Relaxed structures from a DFT study of interstitial H near the interface of amorphous HfO2 on amorphous SiO2

They can include metastable forms and reference structures, such as a clean host or a free molecule. Learned potentials proposed many of the starting structures, and made any amorphous part.

A periodic cell (HHf40O150Si35, net moment 1 μB), relaxed in r2SCAN:
226
Lattice="11 0 0 0 11 0 0 0 24.3671" pbc="T T T"
O 7.049 3.728 0.042
Si 7.987 2.401 0.178
Hf 3.374 10.834 0.177
Hf 8.076 7.311 0.307
O 0.556 8.784 0.263
O 1.338 3.19 0.542
O 6.977 1.295 0.885
Hf 4.345 7.648 0.916
O 9.326 2.778 1.064
Hf 10.653 4.556 1.109
O 1.672 0.247 1.165
O 8.835 5.58 1.241
O 6.264 7.98 1.246
O 9.089 8.857 1.346
Hf 7.251 10.121 1.444
Hf 10.757 10.567 1.424
O 3.975 0.935 1.847
O 3.428 9.275 1.906
O 8.934 0.237 1.99
Hf 2.183 2.061 2.115
O 0.679 5.846 2.261
O 4.161 3.405 2.544
O 3.478 6.705 2.473
Hf 5.666 2.004 2.696
O 0.118 1.319 2.776
O 0.269 9.091 2.832
O 7.377 3.096 2.934
O 5.834 10.817 2.91
Hf 9.198 1.96 3.131
Hf 7.974 5.12 3.137
O 9.818 4.147 3.235
Hf 1.68 7.618 3.26
Hf 9.345 8.287 3.348
O 7.559 9.156 3.259
O 1.439 3.389 3.429
Hf 3.749 10.464 3.501
O 6.035 5.532 3.637
Hf 4.078 5.115 3.694
O 2.498 0.964 3.923
Hf 0.396 4.989 4.334
O 8.16 0.643 4.369
O 8.39 6.673 4.444
O 10.95 7.123 4.387
O 2.771 8.767 4.492
O 5.341 1.708 4.618
O 2.223 5.96 4.584
Hf 6.701 10.087 4.834
Hf 1.145 1.973 5.062
O 10.035 2.319 5.149
O 4.713 10.178 5.213
O 3.899 3.885 5.324
O 9.261 9.117 5.301
O 6.175 8.17 5.442
O 7.643 4.41 5.497
O 4.515 6.285 5.582
O 0.306 0.148 5.696
Hf 6.594 6.205 5.722
O 1.298 3.885 5.833
O 10.2 5.296 6.026
Hf 9.217 0.316 6.064
Hf 4.161 8.366 6.134
Hf 9.809 7.315 6.178
Hf 4.484 2.214 6.354
O 2.456 1.646 6.627
Hf 9.099 3.613 6.579
Hf 2.779 5.152 6.593
O 7.307 10.641 6.689
O 8.411 1.813 7.148
O 8.071 6.807 7.104
O 0.459 8.024 7.122
Hf 0.836 10.055 7.25
O 2.792 9.72 7.348
O 3.156 7.027 7.434
O 4.905 0.558 7.533
O 5.953 2.881 7.601
O 9.808 10.311 7.766
O 3.452 3.682 7.94
O 5.103 8.734 7.9
O 0.025 3.036 8.001
O 1.28 5.492 8.045
O 5.85 5.763 8.085
Hf 6.795 0.964 8.221
Hf 1.845 2.24 8.521
O 8.814 4.238 8.488
O 0.903 0.458 8.697
Hf 1.681 7.402 8.788
Hf 4.039 10.331 8.943
Hf 7.812 6.029 8.974
Hf 5.134 4.004 9.244
Hf 10.835 4.618 9.233
O 9.805 6.476 9.291
Hf 4.92 7.361 9.346
O 3.348 1.265 9.499
O 8.446 1.112 9.649
O 0.435 8.935 9.576
O 6.114 10.438 9.59
O 3.198 8.476 9.66
Hf 10.101 10.798 9.734
O 6.95 7.589 9.833
O 3.811 5.776 9.917
O 5.979 2.193 10.056
O 6.89 4.619 10.209
O 1.401 3.527 10.273
O 1.093 6.274 10.51
Hf 7.985 2.9 10.583
O 9.072 9.266 10.661
O 9.851 3.694 10.895
Hf 10.425 7.674 10.903
O 4.004 3.632 11.007
Hf 7.065 9.352 11
O 10.843 0.898 11.147
O 5.131 8.322 11.299
O 3.898 10.574 11.257
Hf 4.207 1.66 11.384
Hf 2.601 5.06 11.439
Hf 0.282 2.613 11.896
O 8.995 6.646 11.932
Si 4.183 9.298 12.203
O 7.342 10.887 12.177
O 2.38 1.885 12.333
O 7.855 2.432 12.45
O 0.36 7.944 12.587
O 5.427 1.564 12.912
O 1.034 4.357 12.965
O 3.489 5.91 12.986
O 7.266 8.218 13
O 2.932 8.687 13.023
Si 6.992 1.188 13.056
Si 8.407 7.074 13.351
O 5.21 9.744 13.414
Si 1.863 1.437 13.839
O 0.333 1.913 13.779
O 2.009 10.868 14.012
Si 0.065 7.643 14.134
O 7.717 5.886 14.197
Si 6.156 8.673 14.159
O 9.647 4.174 14.262
O 9.462 7.83 14.332
Si 0.245 4.588 14.411
Si 4.313 6.045 14.36
O 5.351 7.31 14.415
Si 2.324 9.355 14.384
O 7.412 0.922 14.595
O 5.063 4.619 14.599
O 0.43 6.169 14.642
O 2.804 2.198 14.89
O 0.985 8.672 14.962
Si 8.411 4.769 15.154
O 7.019 9.386 15.328
O 3.414 9.306 15.577
O 3.437 6.294 15.722
O 7.218 3.828 15.761
O 0.711 3.906 15.8
Si 7.628 10.86 15.768
Si 5.597 3.93 15.972
O 4.939 2.478 16.294
O 9.178 10.911 16.265
Si 3.386 2.026 16.384
O 9.157 5.438 16.423
O 0.282 1.46 16.845
O 3.076 0.533 16.891
O 6.792 0.301 17.073
Si 0.877 2.974 17.103
Si 3.337 9.962 17.051
O 5.051 4.859 17.209
Si 4.164 6.23 17.177
Si 9.981 0.686 17.448
O 2.479 2.942 17.373
O 5.26 7.399 17.416
O 4.721 9.865 17.8
Si 8.897 5.743 17.979
O 2.31 9.109 17.965
O 7.558 6.565 18.135
O 9.113 1.847 18.208
Si 6.137 10.406 18.225
O 3.051 6.51 18.324
O 0.127 3.51 18.445
Si 6.404 7.556 18.55
O 6.997 9.066 18.542
O 10.122 6.611 18.551
O 10.349 10.619 18.617
O 8.681 4.374 18.801
Si 9.661 3.129 19.049
Si 2.549 7.901 19.031
O 5.93 0.295 19.537
O 1.17 7.61 19.76
Si 10.62 7.277 19.922
O 5.876 7.15 20.03
Si 9.848 10.26 20.118
O 3.6 8.402 20.178
O 9.847 8.654 20.288
O 8.364 10.8 20.423
Si 6.97 0.544 20.726
O 9.663 2.849 20.656
O 7.164 2.13 20.841
O 10.391 6.224 21.144
Si 4.694 7.576 21.051
O 10.831 10.977 21.184
Si 8.362 2.87 21.631
O 3.909 6.298 21.647
O 7.874 4.363 21.987
O 6.315 10.966 22.076
O 5.358 8.502 22.226
O 1.008 1.93 22.548
Si 0.409 0.414 22.617
O 5.266 4.316 22.626
O 1.137 7.456 22.555
Si 10.763 6.512 22.691
O 2.664 4.133 22.763
Si 3.918 5.189 22.841
O 1.708 10.324 22.83
O 8.549 2.065 23.04
Si 6.157 9.678 23.011
Si 6.755 4.695 23.124
Si 2.067 2.789 23.45
Si 1.614 8.744 23.364
O 6.885 6.233 23.51
O 9.689 7.44 23.453
O 10.955 5.212 23.625
O 3.227 1.723 23.845
O 7.53 9.278 23.756
O 10.465 0.156 23.875
O 3.126 8.697 23.892
O 3.974 6.004 24.231
H 10.712 8.305 24.344
O 5.308 10.167 24.339

A periodic cell (HHf40O150Si35, charge -1), relaxed in r2SCAN:
226
Lattice="11 0 0 0 11 0 0 0 24.3671" pbc="T T T"
O 6.965 3.641 0.035
Hf 8.229 7.292 0.147
Si 7.965 2.365 0.186
Hf 3.299 10.758 0.211
O 1.229 3.294 0.58
O 0.808 8.73 0.558
H 10.133 6.707 0.652
O 7 1.24 0.936
Hf 4.365 7.608 0.896
O 9.256 2.824 1.085
Hf 10.44 4.893 1.074
O 6.261 8.03 1.248
O 1.611 0.275 1.253
O 9.03 8.733 1.426
Hf 10.808 10.376 1.352
O 8.434 5.662 1.548
Hf 7.243 10.031 1.477
O 3.959 0.894 1.858
O 3.416 9.271 1.868
O 9.021 0.146 1.974
Hf 2.192 2.126 2.049
O 0.682 5.867 2.313
O 4.186 3.385 2.518
O 3.47 6.705 2.476
Hf 5.646 1.937 2.676
O 0.186 1.45 2.931
O 5.808 10.777 2.923
O 7.356 2.986 3.025
O 0.207 9.133 2.995
Hf 9.251 1.899 3.061
Hf 1.639 7.629 3.199
O 9.817 4.138 3.25
Hf 7.872 4.923 3.315
O 7.54 9.141 3.331
Hf 9.339 8.301 3.445
O 1.592 3.472 3.456
Hf 3.706 10.454 3.49
Hf 3.995 5.074 3.672
O 5.961 5.497 3.72
O 2.541 0.996 3.931
Hf 0.393 4.979 4.314
O 8.175 0.599 4.354
O 8.359 6.681 4.382
O 10.925 7.105 4.409
O 2.744 8.755 4.473
O 5.359 1.677 4.63
O 2.201 5.983 4.599
Hf 6.651 10.127 4.845
Hf 1.126 1.984 4.986
O 9.999 2.321 5.186
O 4.659 10.189 5.224
O 3.895 3.897 5.348
O 9.305 9.113 5.33
O 7.633 4.432 5.54
O 6.137 8.193 5.467
O 4.462 6.314 5.61
O 0.289 0.162 5.684
Hf 6.522 6.241 5.742
O 1.273 3.878 5.847
O 10.191 5.298 6.045
Hf 9.201 0.352 6.056
Hf 4.108 8.381 6.129
Hf 9.829 7.29 6.217
Hf 4.458 2.197 6.325
O 2.437 1.645 6.618
Hf 9.113 3.612 6.599
Hf 2.75 5.169 6.586
O 7.292 10.661 6.694
O 8.055 6.825 7.092
O 0.458 8.041 7.143
O 8.38 1.833 7.166
Hf 0.81 10.083 7.234
O 2.761 9.719 7.364
O 4.886 0.562 7.54
O 3.156 7.033 7.48
O 5.912 2.885 7.599
O 9.794 10.332 7.77
O 5.076 8.76 7.903
O 10.998 3.056 8.029
O 3.417 3.706 7.955
O 1.253 5.52 8.05
O 5.837 5.781 8.066
Hf 6.772 0.979 8.223
Hf 1.834 2.26 8.487
O 8.8 4.248 8.517
O 0.887 0.475 8.692
Hf 1.67 7.427 8.801
Hf 4.015 10.346 8.943
Hf 7.795 6.045 8.959
Hf 5.11 4.013 9.232
Hf 10.827 4.644 9.249
O 9.792 6.506 9.276
Hf 4.9 7.378 9.333
O 3.324 1.285 9.503
O 0.422 8.961 9.597
O 6.1 10.455 9.598
O 8.431 1.133 9.658
O 3.185 8.495 9.685
Hf 10.092 10.818 9.732
O 6.936 7.605 9.822
O 3.805 5.791 9.928
O 5.964 2.212 10.058
O 6.864 4.641 10.2
O 1.394 3.555 10.282
O 1.079 6.294 10.521
Hf 7.976 2.929 10.57
O 9.057 9.283 10.656
O 9.84 3.72 10.915
Hf 10.412 7.696 10.9
O 3.995 3.647 11.018
Hf 7.052 9.367 10.993
O 10.83 0.917 11.154
O 5.128 8.33 11.299
O 3.897 10.59 11.261
Hf 4.202 1.675 11.378
Hf 2.602 5.079 11.446
Hf 0.279 2.634 11.888
O 8.986 6.652 11.919
Si 4.18 9.308 12.199
O 7.339 10.892 12.188
O 2.374 1.886 12.331
O 7.84 2.447 12.438
O 0.34 7.963 12.591
O 5.42 1.569 12.913
O 1.058 4.367 12.97
O 3.499 5.931 13.001
O 7.267 8.224 12.997
O 2.917 8.707 13.007
Si 6.988 1.201 13.053
Si 8.399 7.07 13.338
O 5.207 9.749 13.413
Si 1.852 1.447 13.833
O 0.332 1.952 13.784
O 1.947 10.873 14.005
Si 0.056 7.641 14.136
O 9.666 4.171 14.245
O 7.713 5.865 14.163
Si 6.169 8.694 14.159
O 9.451 7.811 14.336
Si 0.262 4.586 14.413
Si 4.334 6.06 14.368
O 5.373 7.327 14.433
Si 2.3 9.367 14.367
O 7.416 0.948 14.596
O 5.082 4.629 14.593
O 0.438 6.17 14.637
O 2.815 2.182 14.882
O 0.98 8.665 14.965
Si 8.421 4.762 15.126
O 7.048 9.417 15.313
O 3.413 9.335 15.536
O 7.239 3.811 15.734
O 3.479 6.301 15.744
O 0.724 3.926 15.814
Si 7.681 10.883 15.759
Si 5.623 3.922 15.954
O 9.244 10.951 16.22
O 4.968 2.465 16.262
Si 3.413 2.027 16.371
O 9.155 5.451 16.384
O 0.335 1.478 16.84
O 3.108 0.545 16.907
Si 3.396 9.975 17.016
O 6.913 0.297 17.112
Si 0.92 2.99 17.113
O 5.09 4.837 17.205
Si 4.214 6.217 17.196
Si 10.028 0.706 17.437
O 2.526 2.966 17.354
O 5.324 7.367 17.455
O 4.827 9.872 17.662
Si 8.979 5.765 17.949
O 2.412 9.114 17.955
O 9.173 1.87 18.21
O 7.649 6.588 18.173
Si 6.201 10.392 18.225
O 3.098 6.5 18.336
O 10.247 6.632 18.422
O 0.198 3.502 18.477
Si 6.456 7.523 18.604
O 7.016 9.044 18.602
O 10.392 10.626 18.589
O 8.771 4.404 18.784
Si 2.637 7.914 19.03
Si 9.719 3.144 19.073
O 5.96 0.277 19.532
O 1.246 7.685 19.744
Si 10.709 7.27 19.83
O 5.917 7.069 20.065
Si 9.901 10.228 20.091
O 3.708 8.401 20.157
O 9.877 8.618 20.184
O 8.423 10.795 20.397
Si 7.022 0.526 20.712
O 9.677 2.872 20.678
O 7.205 2.114 20.821
O 10.542 6.138 20.968
Si 4.74 7.545 21.082
O 10.909 10.907 21.161
Si 8.369 2.869 21.654
O 3.895 6.306 21.682
O 7.837 4.344 22.022
O 6.372 10.949 22.058
O 5.434 8.478 22.225
Si 0.423 0.329 22.632
O 0.973 1.87 22.607
O 5.222 4.289 22.601
Si 10.638 6.478 22.561
O 0.989 7.458 22.642
O 2.612 4.107 22.764
Si 3.874 5.157 22.854
O 9.34 7.356 22.906
O 1.715 10.261 22.935
O 8.544 2.037 23.049
Si 6.169 9.688 23.023
Si 6.697 4.661 23.154
Si 1.953 2.82 23.523
O 10.752 5.13 23.46
Si 1.579 8.646 23.533
O 6.814 6.175 23.612
O 10.426 0.002 23.831
O 3.179 8.597 23.831
O 7.537 9.298 23.794
O 3.092 1.775 24.059
O 3.947 5.93 24.264
O 5.263 10.217 24.285

A periodic cell (HHf40O150Si35, charge -1), relaxed in r2SCAN:
226
Lattice="11 0 0 0 11 0 0 0 24.3671" pbc="T T T"
O 7.03 3.733 0.031
Hf 3.278 10.797 0.127
Si 7.947 2.393 0.18
Hf 8.074 7.367 0.171
O 1.171 3.403 0.625
O 6.954 1.293 0.908
Hf 4.353 7.655 0.876
O 0.936 8.488 0.932
O 9.247 2.792 1.106
Hf 10.517 4.548 1.198
O 6.285 8.028 1.218
O 1.702 0.194 1.36
O 9.059 8.768 1.399
Hf 10.825 10.424 1.404
Hf 7.231 10.099 1.465
O 8.658 5.898 1.586
O 3.5 9.293 1.837
O 8.981 0.183 1.908
O 4.006 0.935 1.858
Hf 2.253 2.125 2.028
O 0.601 5.877 2.262
O 3.421 6.722 2.413
O 4.144 3.42 2.543
Hf 5.622 1.979 2.694
O 0.12 1.379 2.857
O 5.821 10.815 2.919
O 7.346 3.045 2.975
Hf 1.534 7.709 3.018
Hf 9.202 1.884 3.093
O 0.108 9.258 3.107
O 9.782 4.12 3.242
Hf 7.869 4.994 3.269
O 7.504 9.15 3.288
O 1.467 3.461 3.395
Hf 9.297 8.306 3.402
Hf 3.68 10.472 3.434
Hf 3.979 5.146 3.655
O 5.959 5.548 3.66
O 2.545 1.06 3.91
O 8.148 0.588 4.334
Hf 0.392 5.021 4.302
O 10.885 7.124 4.346
O 8.317 6.697 4.397
O 2.698 8.761 4.373
O 5.372 1.701 4.642
O 2.183 5.978 4.565
Hf 6.62 10.116 4.828
Hf 1.101 1.99 4.956
O 9.968 2.308 5.154
O 4.625 10.186 5.177
O 3.87 3.903 5.315
O 9.23 9.115 5.316
O 6.101 8.19 5.431
O 7.623 4.439 5.473
O 4.445 6.309 5.568
O 0.261 0.167 5.658
Hf 6.511 6.25 5.724
O 1.246 3.878 5.815
Hf 9.174 0.335 6.046
O 10.169 5.307 6.008
Hf 4.049 8.38 6.063
Hf 9.794 7.307 6.172
Hf 4.428 2.213 6.311
O 2.404 1.646 6.595
Hf 9.09 3.615 6.558
Hf 2.725 5.161 6.554
O 7.263 10.657 6.677
O 8.354 1.834 7.135
O 8.039 6.82 7.08
O 0.42 8.04 7.12
Hf 0.794 10.08 7.194
O 2.743 9.716 7.313
O 3.107 7.032 7.426
O 4.861 0.562 7.513
O 5.894 2.885 7.583
O 9.778 10.322 7.749
O 3.397 3.695 7.931
O 5.041 8.739 7.851
O 10.985 3.04 8.006
O 1.225 5.508 8.032
O 5.814 5.773 8.04
Hf 6.748 0.975 8.2
Hf 1.815 2.241 8.471
O 8.789 4.242 8.474
O 0.877 0.448 8.671
Hf 1.64 7.415 8.775
Hf 7.779 6.029 8.94
Hf 3.997 10.333 8.905
Hf 5.093 4.004 9.212
Hf 10.809 4.623 9.233
O 9.761 6.476 9.307
Hf 4.882 7.374 9.296
O 3.309 1.268 9.488
O 8.414 1.107 9.631
O 3.163 8.485 9.645
O 0.397 8.935 9.59
O 6.073 10.432 9.567
Hf 10.081 10.783 9.716
O 6.914 7.588 9.802
O 3.79 5.783 9.904
O 5.948 2.193 10.037
O 6.856 4.618 10.172
O 1.38 3.538 10.268
O 1.068 6.28 10.505
Hf 7.966 2.901 10.551
O 9.04 9.252 10.649
O 9.829 3.687 10.892
Hf 10.404 7.67 10.914
O 3.982 3.631 10.992
Hf 7.032 9.35 10.972
O 10.818 0.898 11.126
O 5.109 8.319 11.282
O 3.877 10.575 11.254
Hf 4.199 1.656 11.36
Hf 2.588 5.062 11.421
Hf 0.274 2.607 11.878
O 9.009 6.63 11.981
Si 4.175 9.3 12.194
O 7.326 10.881 12.151
O 2.374 1.882 12.324
O 7.837 2.429 12.419
O 0.364 7.966 12.586
O 5.419 1.555 12.899
Si 6.987 1.182 13.035
O 1.015 4.354 12.96
O 3.484 5.891 12.986
O 7.269 8.215 12.992
O 2.941 8.685 13.039
Si 8.42 7.094 13.384
O 5.213 9.747 13.398
Si 1.863 1.436 13.83
O 0.331 1.904 13.767
O 2.015 10.867 14.021
Si 0.077 7.658 14.133
Si 6.16 8.678 14.144
O 9.639 4.187 14.291
O 7.741 5.936 14.282
O 9.479 7.875 14.343
Si 0.241 4.59 14.41
Si 4.318 6.045 14.352
O 5.346 7.319 14.397
Si 2.344 9.359 14.401
O 7.448 0.911 14.567
O 5.09 4.632 14.603
O 0.425 6.175 14.632
O 2.808 2.193 14.882
O 1.009 8.665 14.975
Si 8.438 4.801 15.216
O 7.035 9.386 15.308
O 3.434 9.316 15.597
O 3.453 6.298 15.721
O 0.721 3.902 15.792
O 7.237 3.858 15.806
Si 7.647 10.859 15.756
Si 5.612 3.945 15.982
O 4.949 2.488 16.28
O 9.182 10.908 16.31
Si 3.398 2.03 16.375
O 9.222 5.439 16.482
O 3.102 0.54 16.898
O 0.286 1.458 16.856
O 6.774 0.297 17.035
Si 0.885 2.973 17.1
Si 3.357 9.969 17.077
O 5.05 4.859 17.218
Si 4.18 6.241 17.178
O 2.489 2.945 17.36
O 5.295 7.394 17.412
Si 10.004 0.671 17.496
O 4.735 9.875 17.84
Si 8.954 5.751 18.043
O 2.324 9.115 17.985
O 7.597 6.556 18.139
Si 6.178 10.394 18.216
O 9.142 1.836 18.261
O 3.07 6.528 18.319
O 0.148 3.514 18.446
O 7.037 9.051 18.512
Si 6.438 7.543 18.553
O 10.159 6.616 18.662
O 10.405 10.617 18.663
O 8.716 4.373 18.843
Si 9.698 3.127 19.088
Si 2.594 7.915 19.056
O 6.067 0.279 19.531
O 1.261 7.595 19.853
O 5.912 7.135 20.032
Si 10.709 7.265 20.035
O 3.683 8.422 20.151
Si 10.006 10.274 20.213
O 9.968 8.662 20.378
O 8.509 10.799 20.53
Si 7.09 0.531 20.734
O 9.731 2.87 20.696
O 7.261 2.119 20.814
Si 4.734 7.587 21.06
O 0.058 0.001 21.2
O 10.559 6.173 21.222
Si 8.417 2.868 21.657
O 3.928 6.329 21.669
O 7.855 4.342 21.967
O 6.361 -0.001 22.063
O 5.426 8.513 22.207
Si 0.683 0.473 22.634
O 0.904 2.118 22.64
O 5.245 4.293 22.578
O 2.625 4.199 22.794
Si 10.64 6.254 22.841
H 0.765 8.952 22.763
Si 3.919 5.2 22.853
O 2.181 10.887 22.853
Si 6.15 9.726 23.001
O 8.55 2.046 23.066
Si 6.729 4.675 23.092
O 1.163 6.637 23.339
O 9.619 7.386 23.334
O 6.868 6.211 23.477
Si 1.937 2.952 23.565
O 10.271 4.9 23.644
Si 1.464 8.181 23.775
O 3.062 8.548 23.841
O 7.531 9.335 23.76
O 10.727 0.001 23.854
O 3.033 1.988 24.289
O 4.075 5.947 24.262
O 5.25 10.195 24.28

A periodic cell (HHf40O150Si35, charge -1), relaxed in r2SCAN:
226
Lattice="11 0 0 0 11 0 0 0 24.3671" pbc="T T T"
O 7.025 3.731 0.048
Hf 7.976 7.373 0.134
Si 7.962 2.398 0.171
O 0.485 8.932 0.25
Hf 3.33 10.793 0.208
O 1.186 3.284 0.555
O 6.99 1.297 0.917
Hf 4.158 7.593 0.954
O 9.281 2.823 1.06
Hf 10.59 4.618 1.138
O 6.153 8.058 1.148
O 1.655 0.268 1.263
H 2.093 7.52 1.298
Hf 10.794 10.471 1.322
O 8.966 8.719 1.376
O 8.71 5.854 1.5
Hf 7.21 10.063 1.467
O 4.001 0.938 1.865
O 3.538 9.393 1.859
O 8.965 0.149 1.966
Hf 2.234 2.104 2.048
O 0.679 5.774 2.315
O 4.188 3.398 2.518
Hf 5.662 1.965 2.681
O 3.697 6.734 2.697
O 0.145 1.398 2.876
O 0.233 9.071 2.855
O 5.854 10.807 2.939
O 7.382 3.025 2.982
Hf 9.224 1.876 3.09
Hf 1.71 7.576 3.149
O 9.824 4.101 3.234
Hf 7.942 4.977 3.226
O 7.529 9.093 3.283
O 1.535 3.428 3.431
Hf 9.37 8.275 3.353
Hf 3.75 10.477 3.515
Hf 4.068 5.051 3.727
O 6.037 5.449 3.719
O 2.539 1.007 3.905
Hf 0.41 4.97 4.33
O 8.174 0.584 4.361
O 8.374 6.662 4.353
O 10.914 7.079 4.358
O 2.788 8.779 4.449
O 5.342 1.691 4.621
O 2.216 5.933 4.618
Hf 6.7 10.059 4.835
Hf 1.129 1.96 4.981
O 10.008 2.291 5.167
O 4.722 10.168 5.237
O 9.295 9.103 5.259
O 3.894 3.854 5.377
O 6.16 8.14 5.449
O 7.69 4.402 5.493
O 4.506 6.251 5.623
O 0.299 0.131 5.657
Hf 6.567 6.192 5.723
O 1.279 3.838 5.847
O 10.211 5.287 6.042
Hf 9.217 0.318 6.054
Hf 4.13 8.342 6.096
Hf 9.838 7.29 6.158
Hf 4.465 2.162 6.338
O 2.439 1.601 6.61
Hf 9.135 3.587 6.585
Hf 2.759 5.133 6.593
O 7.32 10.616 6.695
O 8.086 6.791 7.075
O 0.463 8.016 7.116
O 8.397 1.805 7.153
Hf 0.839 10.055 7.203
O 2.785 9.686 7.347
O 3.156 7.008 7.45
O 4.904 0.526 7.542
O 5.933 2.852 7.595
O 9.819 10.284 7.747
O 5.09 8.716 7.885
O 0.013 3.02 8.025
O 3.427 3.658 7.964
O 1.266 5.485 8.051
O 5.857 5.741 8.063
Hf 6.792 0.938 8.213
Hf 1.846 2.22 8.484
O 8.815 4.213 8.503
O 0.9 0.432 8.674
Hf 1.677 7.398 8.783
Hf 7.813 6.009 8.943
Hf 4.032 10.303 8.932
Hf 5.13 3.977 9.227
Hf 10.839 4.607 9.246
O 9.802 6.46 9.294
Hf 4.917 7.34 9.317
O 3.333 1.24 9.497
O 8.448 1.087 9.642
O 0.433 8.919 9.589
O 6.115 10.411 9.587
O 3.197 8.453 9.668
Hf 10.112 10.77 9.713
O 6.95 7.564 9.813
O 3.821 5.752 9.914
O 5.979 2.171 10.051
O 6.887 4.601 10.191
O 1.408 3.519 10.278
O 1.097 6.263 10.514
Hf 7.993 2.887 10.554
O 9.072 9.242 10.647
O 9.855 3.678 10.906
Hf 10.427 7.655 10.9
O 4.011 3.609 11.009
Hf 7.066 9.325 10.982
O 10.85 0.878 11.13
O 5.138 8.292 11.288
O 3.906 10.551 11.252
Hf 4.216 1.637 11.368
Hf 2.613 5.042 11.428
Hf 0.293 2.591 11.879
O 9.008 6.615 11.936
Si 4.19 9.269 12.188
O 7.35 10.852 12.172
O 2.389 1.857 12.326
O 7.858 2.408 12.422
O 0.355 7.938 12.59
O 5.436 1.532 12.903
Si 7.003 1.164 13.035
O 1.047 4.333 12.963
O 3.503 5.887 12.989
O 7.273 8.186 12.99
O 2.931 8.665 13.003
Si 8.412 7.045 13.347
O 5.214 9.713 13.404
Si 1.865 1.413 13.826
O 0.339 1.901 13.771
O 1.982 10.84 13.996
Si 0.064 7.619 14.133
Si 6.17 8.653 14.148
O 7.722 5.852 14.188
O 9.66 4.145 14.267
O 9.461 7.801 14.337
Si 0.258 4.561 14.406
Si 4.332 6.022 14.358
O 5.369 7.29 14.421
Si 2.318 9.331 14.362
O 7.443 0.908 14.574
O 5.083 4.595 14.594
O 0.435 6.145 14.633
O 2.814 2.158 14.882
O 0.992 8.641 14.962
Si 8.422 4.746 15.15
O 7.048 9.374 15.304
O 3.421 9.295 15.541
O 3.465 6.266 15.727
Si 7.671 10.844 15.743
O 7.236 3.796 15.756
O 0.73 3.895 15.802
Si 5.616 3.898 15.963
O 9.221 10.903 16.246
O 4.957 2.442 16.274
Si 3.403 1.996 16.374
O 9.158 5.437 16.411
O 0.313 1.45 16.834
O 3.091 0.509 16.895
Si 3.365 9.936 17.021
O 6.851 0.278 17.059
Si 0.904 2.962 17.102
O 5.073 4.817 17.206
Si 4.191 6.192 17.183
Si 10.018 0.669 17.444
O 2.508 2.926 17.36
O 5.288 7.354 17.439
O 4.776 9.835 17.711
O 2.359 9.073 17.941
Si 8.928 5.732 17.975
O 9.158 1.827 18.22
O 7.585 6.541 18.166
Si 6.172 10.376 18.193
O 3.073 6.468 18.323
O 0.166 3.489 18.454
O 10.162 6.598 18.523
O 7.013 9.035 18.545
Si 6.425 7.524 18.581
O 10.401 10.598 18.6
O 8.717 4.354 18.778
Si 2.589 7.874 19.018
Si 9.696 3.116 19.06
O 5.944 0.282 19.486
O 1.207 7.603 19.735
Si 10.663 7.253 19.907
O 5.898 7.122 20.061
O 3.645 8.383 20.148
Si 9.888 10.243 20.106
O 9.888 8.636 20.257
O 8.392 10.784 20.358
Si 7.006 0.545 20.657
O 7.204 2.133 20.743
O 9.675 2.878 20.673
O 10.46 6.181 21.105
Si 4.715 7.585 21.076
O 10.845 10.983 21.177
Si 8.341 2.882 21.61
O 3.929 6.322 21.701
O 6.35 0.015 22.014
O 7.791 4.353 21.967
O 5.378 8.565 22.195
O 1.025 1.978 22.503
Si 0.424 0.459 22.609
O 5.181 4.242 22.632
O 1.035 7.54 22.562
Si 10.662 6.614 22.667
O 2.577 4.167 22.754
Si 3.866 5.175 22.863
O 1.72 10.397 22.858
O 8.49 2.075 23.019
Si 6.128 9.769 22.988
Si 6.668 4.654 23.113
O 9.379 7.428 23.142
Si 1.525 8.79 23.446
Si 1.969 2.859 23.495
O 6.738 6.188 23.503
O 10.803 5.37 23.705
O 7.497 9.353 23.743
O 3.109 8.728 23.836
O 10.459 0.311 23.861
O 3.086 1.853 24.108
O 3.904 5.916 24.284
O 5.283 10.355 24.251
